Relaxed structures: amorphous As30Ge27Se43

A learned potential made each cell by melting and quenching, and DFT then relaxed it at 0 K.

A cell of the glass, with its volume free (As30Ge27Se43), relaxed in r2SCAN+rVV10:
100
Lattice="13.9973 0 0 0 13.9973 0 0 0 13.9973" pbc="T T T"
As 9.605 2.77 0.239
Se 3.269 5.027 0.158
Se 10.525 6.82 0.207
Se 11.952 3.384 0.28
Se 0.216 6.728 1.194
Se 9.95 0.648 1.304
Ge 5.222 2.275 1.266
Se 1.234 10.649 1.293
Ge 8.033 9.294 1.387
As 10.461 10.255 1.518
As 6.441 4.378 1.642
Ge 11.998 6.767 2.139
As 3.605 7.338 2.293
Ge 1.383 8.477 2.343
Se 6.258 0.425 2.355
As 8.698 3.756 2.377
Se 6.191 10.482 2.383
Se 8.159 7.188 2.515
Se 3.303 2.758 2.659
Ge 8.335 1.404 2.933
Se 9.514 11.819 3.145
Ge 1.521 12.03 3.225
Se 0.6 0.227 3.293
Se 3.796 12.671 3.335
As 11.366 8.733 3.443
Ge 5.17 8.69 3.69
Se 11.762 4.965 3.754
Ge 2.868 0.804 3.943
As 2.565 5.888 3.988
Ge 13.781 9.088 4.119
As 11.763 12.262 4.231
As 11.313 0.71 4.335
As 7.179 7.633 4.704
As 6.618 5.262 4.842
As 8.992 0.737 5.221
Ge 9.339 10.045 5.166
Se 0.498 11.077 5.195
Se 3.685 9.692 5.292
Se 0.13 3.135 5.388
As 7.077 12.981 5.474
Ge 4.215 4.781 5.639
As 10.51 5.859 5.684
Ge 2.69 7.563 5.719
Se 0.071 7.403 5.844
As 9.521 3.539 6.109
Ge 12.474 1.621 6.339
As 5.561 1.952 6.317
Se 11.085 11.423 6.345
As 3.249 0.944 6.4
Se 7.399 10.852 6.433
As 2.084 3.082 6.779
Ge 7.534 4.706 7.044
Se 3.721 6.464 7.467
Se 13.95 0.246 7.645
As 6.956 0.317 7.559
As 12.475 8.134 7.623
As 12.042 5.677 7.702
As 4.433 11.59 7.856
As 10.918 2.645 8.002
Se 5.814 3.467 8.216
As 9.978 0.312 8.474
Se 8.044 6.541 8.515
Ge 0.751 2.53 8.888
As 5.599 9.678 9.006
Se 2.377 11.25 9.099
Se 0.311 8.282 9.19
As 5.64 13.206 9.341
Ge 12.233 13.787 9.326
Ge 10.226 6.059 9.377
As 7.292 11.36 9.744
Se 12.536 11.473 9.757
Se 2.456 1.07 9.959
Se 2.942 4.52 10.407
Se 10.597 8.217 10.373
Ge 4.517 6.389 10.605
Ge 3.82 10.162 10.625
Se 9.155 0.469 10.724
Ge 12.875 7.932 11.034
Se 9.912 4.416 11.118
Se 12.654 1.23 11.159
Se 13.474 5.719 11.626
Ge 0.906 0.693 11.677
Se 2.96 8.217 11.737
Ge 9.733 12.187 11.814
Se 6.757 2.887 12.06
Ge 13.083 11.571 12.076
Ge 6.756 11.217 12.176
Ge 3.1 3.344 12.471
Se 1.231 12.491 12.482
Se 4.432 11.471 12.565
As 4.869 1.682 12.838
Ge 11.493 5.141 12.771
Se 13.304 9.327 12.884
Se 7.262 8.874 13.005
As 5.047 6.136 13.052
Se 1.242 2.221 13.449
As 7.127 4.904 13.358
Se 7.954 12.684 13.538
Se 11.559 12.691 13.457
Ge 4.665 8.616 13.778

A cell of the glass, with its volume free (As30Ge27Se43), relaxed in r2SCAN+rVV10:
100
Lattice="14.1198 0 0 0 14.1198 0 0 0 14.1198" pbc="T T T"
Se 13.25 2.971 0.058
Se 6.979 10.04 0.702
As 0.358 9.374 0.793
Se 11.727 6.253 0.884
Se 9.708 3.021 1.041
Se 10.619 12.019 1.027
Se 3.928 12.494 1.153
Se 6.94 6.114 1.326
Ge 11.802 4.083 1.636
As 1.562 6.55 1.706
Se 0.023 13.017 1.894
Se 1.67 4.218 2.421
Ge 7.005 3.885 2.53
As 12.691 9.322 2.473
As 7.63 11.543 2.491
As 3.505 7.844 2.649
As 1.983 9.927 2.679
Ge 12.298 11.71 2.701
Se 6.367 0.792 2.97
Ge 5.482 12.676 2.99
Se 9.753 8.174 3.185
Ge 7.718 6.924 3.365
As 10.644 0.989 3.616
Se 4.902 4.203 3.896
Se 2.518 0.966 3.971
Se 12.159 3.842 3.965
Ge 0.846 7.063 4.02
Ge 4.682 1.909 4.273
Ge 0.271 4.702 4.263
As 0.207 9.377 4.316
Se 8.469 4.926 4.468
As 9.496 13.081 4.541
Ge 7.478 10.23 4.632
As 12.775 0.335 4.737
Se 6.184 8.204 4.683
Se 3.057 7.076 4.914
As 11.785 12.204 5.072
As 9.723 9.4 5.257
Ge 4.618 12.301 5.315
Se 2.963 10.549 5.588
As 10.056 2.249 5.71
As 1.253 12.245 5.851
Ge 3.027 14.084 6.114
Ge 6.767 3.741 6.185
As 8.566 0.336 6.421
Se 0.942 3.714 6.358
Se 6.601 11.58 6.409
Se 4.964 1.542 6.627
As 8.76 7.552 6.683
As 12.061 1.294 6.92
Se 5.5 5.562 7.244
As 0.664 7.493 7.493
Se 11.704 4.938 7.732
Se 12.714 8.724 7.685
Ge 14.083 5.147 8.03
Ge 10.927 7.152 7.957
As 1.032 11.209 8.048
As 10.266 0.089 8.164
Se 1.394 1.047 8.157
Se 9.994 11.799 8.157
Se 7.693 8.939 8.324
Se 8.208 3.532 8.412
Ge 2.836 3.104 8.679
Se 3.132 11.821 9.139
Se 13.587 12.607 9.203
As 6.487 4.862 9.308
Se 4.072 8.459 9.438
Ge 1.786 7.868 9.704
Ge 11.619 11.284 9.808
Ge 2.644 14.04 9.817
Ge 7.685 7.098 9.866
As 0.75 3.918 10.016
Se 4.557 1.343 10.132
Se 7.728 0.009 10.195
Se 10.177 7.181 10.386
Se 0.742 9.598 10.978
Ge 1.67 5.858 11.13
As 10.152 9.584 11.056
As 13.148 7.964 11.375
Se 10.377 2.511 11.635
Ge 4.591 7.804 11.685
As 5.289 12.156 11.669
Se 11.167 12.795 11.661
Ge 8.193 1.544 11.936
As 7.734 12.429 11.945
Se 3.897 5.549 11.974
Se 6.93 8.042 11.968
Se 2.068 14.081 12.122
As 4.456 0.317 12.438
Se 6.987 3.463 12.473
Ge 12.414 5.048 12.812
Ge 9.277 4.487 13.011
As 0.29 6.576 12.979
As 11.578 9.035 12.97
Ge 12.115 11.424 13.391
Se 3.563 9.058 13.456
Se 7.964 14.094 13.719
Ge 11.2 1.364 13.802
Ge 5.024 10.964 13.808
As 0.367 11.699 14.062

A cell of the glass, with its volume free (As30Ge27Se43), relaxed in r2SCAN+rVV10:
100
Lattice="14.1439 0 0 0 14.1439 0 0 0 14.1439" pbc="T T T"
As 13.142 8.502 0.049
Ge 12.323 2.939 0.081
Se 4.399 11.182 0.078
Se 3.769 7.621 0.286
As 13.618 12.328 0.466
As 12.736 5.305 0.626
As 0.718 10.224 0.652
Se 8.355 1.405 1.138
Se 9.178 5.316 1.184
As 0.98 5.09 1.287
As 4.284 0.397 1.425
Ge 10.562 10.074 1.376
Se 2.763 2.304 1.479
Se 11.963 1.521 1.935
Se 8.356 10.63 2.141
As 12.167 11.693 2.401
Se 10.782 7.968 2.518
Ge 6.458 1.239 2.613
As 13.678 9.748 2.826
Se 5.892 3.711 3.013
As 9.202 12.654 3.139
Se 1.117 6.614 3.166
Se 5.778 12.057 3.355
Ge 3.572 3.137 3.516
Se 1.893 13.236 3.453
As 12.402 3.048 3.755
As 10.079 3.963 4.025
Se 3.001 9.889 4.196
Ge 0.932 11.059 4.271
Ge 2.469 5.137 4.498
Ge 7.241 13.705 4.49
Ge 10.286 8.955 4.643
Ge 3.84 12.058 4.61
As 10.128 11.425 5.13
As 11.68 1.078 5.178
As 4.25 1.396 5.156
As 9.337 1.975 5.253
Se 4.397 6.412 5.268
As 0.615 0.041 5.35
Ge 6.505 4.507 5.395
Se 8.79 7.425 5.647
Ge 10.357 5.607 5.879
As 12.767 6.517 5.892
Se 1.057 3.813 5.951
Se 12.315 8.854 5.97
Se 0.055 12.035 6.283
Se 8.149 11.025 6.431
Se 5.188 2.939 6.711
As 2.568 0.639 6.831
Se 3.662 12.661 6.92
Se 12.476 2.204 7.196
Se 1.991 8.695 7.228
Ge 3.712 7.151 7.516
Se 10.958 13.22 7.58
Se 7.103 0.284 7.68
Ge 9.835 2.359 7.737
Se 9.533 4.76 7.929
Ge 8.728 12.694 8.024
Ge 0.928 4.721 8.141
Se 13.182 6.224 8.305
Se 5.799 7.763 8.539
Se 3.042 5.396 8.939
Se 13.228 9.793 9.22
Ge 11.716 0.76 9.31
Ge 0.839 8.037 9.369
Se 13.944 13.655 9.548
Se 0.484 2.914 9.608
Ge 6.238 0.343 9.891
Se 8.635 11.481 10.046
Se 4.621 2.098 10.086
As 3.018 13.281 10.426
As 5.272 12.283 10.453
As 7.271 5.077 10.627
Ge 13.851 11.571 10.648
As 5.403 6.78 10.737
Se 2.806 9.691 10.979
Se 8.103 1.141 11.16
Se 9.146 6.446 11.309
As 6.524 8.831 11.734
Ge 8.954 13.157 11.692
Ge 0.472 3.921 11.781
As 3.311 1.134 11.88
As 1.84 11.67 11.92
As 0.153 7.604 12.211
Se 2.666 4.666 12.287
As 12.854 5.614 12.276
Se 11.149 13.712 12.324
Se 10.522 2.929 12.634
Ge 12.314 11.638 12.632
Ge 4.34 9.286 12.792
Ge 5.702 12.655 12.845
As 6.589 4.433 12.949
Se 14.106 1.934 12.993
As 11.139 9.538 13.165
As 5.279 0.893 13.37
Ge 8.098 6.283 13.462
Se 7.923 12.108 13.518
Ge 1.867 6.497 13.594
Ge 8.602 3.375 14.004
Se 7.25 8.385 14.01

A cell of the glass, with its volume free (As30Ge27Se43), relaxed in r2SCAN+rVV10:
100
Lattice="14.048 0 0 0 14.048 0 0 0 14.048" pbc="T T T"
Se 4.794 10.867 0.24
As 7.836 4.955 0.415
Ge 13.148 2.014 0.57
Se 11.387 3.667 0.627
Se 2.322 7.967 0.631
Se 12.34 8.203 0.604
As 9.625 11.398 0.859
Ge 5.437 5.23 1.041
Se 8.422 1.203 1.372
As 1.719 4.633 1.401
Ge 3.163 9.933 1.676
Se 12.01 0.293 1.784
Ge 2.553 1.001 1.792
Se 6.314 7.387 1.829
As 1.155 11.331 1.829
As 5.969 12.338 1.767
Ge 0.289 7.977 1.919
As 11.577 10.1 1.978
Ge 10.473 2.102 2.216
As 0.74 2.559 2.28
As 7.748 10.623 2.328
Se 4.395 2.06 2.816
Ge 3.803 4.426 2.863
As 10.192 6.474 2.872
Se 0.302 5.836 3.001
Ge 2.505 12.927 3.151
Ge 7.767 6.273 3.388
Se 0.351 9.778 3.515
Se 7.46 3.898 3.566
As 10.133 8.855 3.611
Se 4.102 9.737 3.863
As 4.734 12.009 3.922
Se 7.701 0.006 4.245
Ge 8.707 11.952 4.175
Se 11.096 12.274 4.368
Ge 10.432 3.054 4.57
Se 12.602 1.95 4.916
As 10.94 5.479 4.983
Se 1.321 13.394 5.185
Se 7.276 7.306 5.462
Se 11.648 8.681 5.487
Ge 3.816 5.431 5.557
Ge 6.034 3.834 5.656
As 0.066 6.569 6.209
Se 8.423 10.783 6.244
Ge 10.799 10.798 6.223
Se 2.262 7.329 6.344
Se 5.607 1.542 6.396
As 2.412 3.382 6.473
Ge 9.05 6.123 6.512
Ge 9.203 2.264 6.61
Ge 7.647 0.191 6.738
As 3.166 13.085 6.693
Ge 12.896 2.457 7.151
Se 7.84 4.173 7.374
As 0.411 4.359 7.427
Se 2.439 10.923 7.568
Se 5.916 8.921 8.147
Se 11.873 11.791 8.078
As 13.458 7.819 8.246
Se 10.866 2.796 8.306
Ge 2.109 0.5 8.418
Se 9.623 7.536 8.355
Se 13.787 0.755 8.52
As 3.443 2.565 8.589
Ge 4.306 10.487 8.94
As 11.636 6.332 9.053
Se 4.779 5.625 9.325
Se 5.526 12.494 9.308
As 7.731 11.515 9.567
As 1.132 6.885 9.732
As 11.644 9.989 9.662
As 0.222 4.539 9.891
Se 7.67 1.684 10.13
Ge 5.331 7.778 10.142
Se 2.116 13.388 10.499
As 2.318 3.45 10.627
As 13.952 10.178 10.626
Se 9.391 4.845 10.85
Se 3.626 9.284 10.9
Ge 8.274 13.466 10.933
As 5.421 2.013 11.138
Ge 5.454 4.512 11.338
Se 11.76 7.029 11.382
Se 10.584 13.627 11.417
Ge 9.719 2.552 11.566
As 13.991 7.891 11.673
Ge 11.022 11.282 11.686
Ge 1.616 1.312 11.769
Se 7.024 7.801 11.828
As 7.265 10.747 11.961
Ge 7.522 5.502 12.088
Se 13.359 1.621 12.29
Se 13.212 11.428 12.595
Se 6.973 13 12.832
As 9.428 9.907 12.963
Se 4.065 5.372 13.073
Se 2.97 0.381 13.547
Se 5.853 1.869 13.495
As 8.109 2.676 13.609

A cell of the glass, with its volume free (As30Ge27Se43), relaxed in r2SCAN+rVV10:
100
Lattice="13.9656 0 0 0 13.9656 0 0 0 13.9656" pbc="T T T"
Ge 13.518 8.024 0.035
Se 12.866 5.618 0.137
Ge 9.844 7.066 0.551
As 12.097 0.059 0.706
Ge 10.143 2.535 0.706
Se 8.597 4.457 0.788
Se 3.479 5.723 0.769
Se 2.815 11.609 0.81
Ge 2.932 0.06 0.879
Se 10.801 9.443 0.906
Ge 9.742 13.129 0.865
Se 6.789 9.897 1.117
Ge 7.281 7.527 1.157
Se 8.06 0.786 1.31
Se 13.052 12.005 1.627
Se 5.526 2.924 1.838
Se 0.072 8.273 2.476
Se 0.725 2.44 2.562
Ge 12.861 5.457 2.601
Ge 12.586 1.302 2.796
Se 11.224 3.257 2.823
Ge 7.238 4.327 2.753
Se 5.297 12.848 2.83
Ge 11.76 8.69 2.888
Se 9.339 11.825 2.859
Se 10.497 6.653 3.031
Se 3.513 9.121 3.019
Ge 5.466 10.486 2.982
As 2.53 0.989 3.207
Se 6.4 6.519 3.187
As 3.846 3.153 3.517
Ge 11.695 12.021 3.585
Ge 7.553 13.737 3.608
Se 1.91 5.847 4.821
Se 12.345 13.946 4.798
Se 11.772 10.045 4.878
Se 6.785 10.153 4.929
Ge 7.507 3.461 5.066
Ge 2.926 9.44 5.318
Se 9.253 1.855 5.526
As 5.311 2.426 5.472
Se 2.02 11.683 5.505
As 0.9 7.863 5.669
Se 12.759 3.412 5.853
As 7.946 7.316 6.196
Se 2.01 2.039 6.321
Ge 0.971 4.207 6.293
As 5.486 7.134 6.408
As 5.107 9.545 6.548
Se 11.155 6.649 6.617
As 8.184 4.96 6.849
As 4.459 4.166 7.052
Se 5.36 12.796 7.457
Ge 11.438 4.354 7.604
Ge 3.14 12.109 7.572
As 9.641 2.516 7.823
Ge 5.621 1.206 7.918
As 9.854 10.696 7.881
Se 13.134 10.806 8.053
As 11.146 0.473 8.158
As 0.866 7.525 8.191
As 3.393 2.351 8.335
Se 9.235 12.967 8.431
Se 1.161 5.157 8.473
As 12.272 7.456 8.541
As 6.42 4.518 8.554
As 7.591 10.046 8.599
As 8.22 7.672 8.678
As 5.846 6.906 8.849
Se 2.951 10.008 8.773
Se 1.657 13.383 9.005
Ge 0.995 11.139 9.534
As 11.597 9.758 9.575
As 12.257 5.251 9.834
Se 5.924 1.584 10.396
As 3.394 6.947 10.501
Ge 11.12 0.84 10.594
Se 10.053 5.42 10.731
As 4.19 4.664 11.027
As 7.159 10.189 11.052
As 4.141 12.332 11.131
Se 12.715 2.506 11.214
As 3.842 0.867 11.26
As 7.394 12.706 11.257
Se 9.135 1.749 11.466
Se 11.554 12.613 11.507
Se 1.242 6.192 11.67
Se 0.554 10.533 11.778
Se 6.246 5.103 12.108
Se 9.295 9.725 12.097
Ge 10.713 3.567 12.289
As 4.148 8.464 12.301
Ge 9.44 12.094 12.547
Ge 2.14 12.16 12.576
Ge 2.466 4.24 12.906
As 5.706 12.416 13.093
Se 1.198 0.349 13.158
Se 4.975 0.796 13.477
Ge 5.423 6.769 13.585
Ge 2.148 7.567 13.6

A cell of the glass, with its volume free (As30Ge27Se43), relaxed in r2SCAN+rVV10:
100
Lattice="14.1514 0 0 0 14.1514 0 0 0 14.1514" pbc="T T T"
Ge 12.09 3.9 0.186
Se 10.6 2.04 0.333
Ge 6.699 4.577 0.692
Ge 0.799 8.984 0.819
Se 3.565 0.178 0.904
Ge 5.909 1.039 0.853
Se 0.144 3.272 0.869
Se 5.199 6.393 1.039
Se 1.482 6.737 1.038
Se 6.177 11.731 1.171
As 11.48 6.082 1.255
Se 8.354 8.747 1.423
Se 11.469 9.849 1.735
Ge 13.606 6.761 2.32
Se 8.342 4.229 2.404
Ge 6.31 7.987 2.405
Se 12.723 13.832 2.411
Ge 11.058 1.382 2.542
As 13.513 9.195 2.83
As 4.567 9.642 3.004
Ge 13.956 3.499 3.201
Se 5.496 2.059 3.28
Se 9.077 0.384 3.356
Se 1.697 12.525 3.727
Ge 7.855 2.41 3.867
Se 11.709 3.191 3.911
Se 3.177 7.922 3.996
Ge 0.122 0.113 4.135
Se 1.487 2.098 4.062
Se 0.133 5.576 4.289
Se 6.919 6.872 4.442
As 6.789 12.882 4.931
Ge 5.025 0.354 4.963
Ge 5.503 10.809 5.055
Se 12.417 11.289 5.29
Ge 4.744 6.822 5.408
Se 10.691 7.767 5.649
As 2.84 13.433 5.609
Se 4.634 4.478 5.744
Se 8.282 3.051 6.06
Se 13.581 0.513 6.369
Se 7.289 9.78 6.353
As 3.481 11.21 6.413
Ge 12.119 9.387 6.64
As 11.3 5.764 6.804
Se 0.091 8.317 6.893
As 5.532 1.582 7.086
Ge 10.456 2.003 7.149
Ge 12.148 12.864 7.085
As 9.831 13.609 7.112
As 2.778 4.184 7.238
Se 3.851 7.999 7.326
As 6.608 13.431 7.384
As 3.063 1.704 7.757
As 13.55 6.28 7.894
As 7.007 6.532 8.117
As 4.733 12.091 8.319
Ge 6.37 10.264 8.498
Se 11.079 10.182 8.632
As 8.891 7.905 8.944
Se 14.085 2.932 9.095
As 12.998 11.634 9.092
As 10.402 5.971 9.171
As 5.352 8.063 9.199
Se 1.513 13.432 9.271
As 3.764 4.617 9.51
Ge 9.701 13.993 9.51
Se 9.668 2.17 9.568
Se 7.177 4.743 9.676
Se 2.148 10 9.677
As 12.361 7.346 9.783
As 4.144 2.165 9.943
As 8.147 11.004 10.126
Ge 1.545 4.138 10.439
Ge 0.455 1.034 10.487
Se 7.592 13.31 10.516
Ge 11.592 12.858 10.748
Ge 2.99 7.982 10.793
Ge 2.429 11.952 10.971
As 8.589 7.851 11.41
Se 2.258 2.123 11.735
As 6.874 6.05 11.686
Se 4.627 12.523 11.743
Ge 12.804 6.001 11.753
As 6.862 9.65 11.764
Se 12.895 0.362 11.961
Se 11.913 3.844 11.982
Se 1.031 5.769 12.061
As 10.798 11.052 12.355
Se 1.011 12.026 12.836
Se 3.705 8.737 12.986
As 13.578 9.046 12.962
Se 8.341 4.837 13.132
As 11.708 7.48 13.384
Se 9.3 12.219 13.83
Ge 2.503 10.511 14.046
Ge 7.694 10.462 13.977
Se 4.978 3.152 14.115
As 12.588 11.014 14.063
Ge 4.196 12.295 14.12
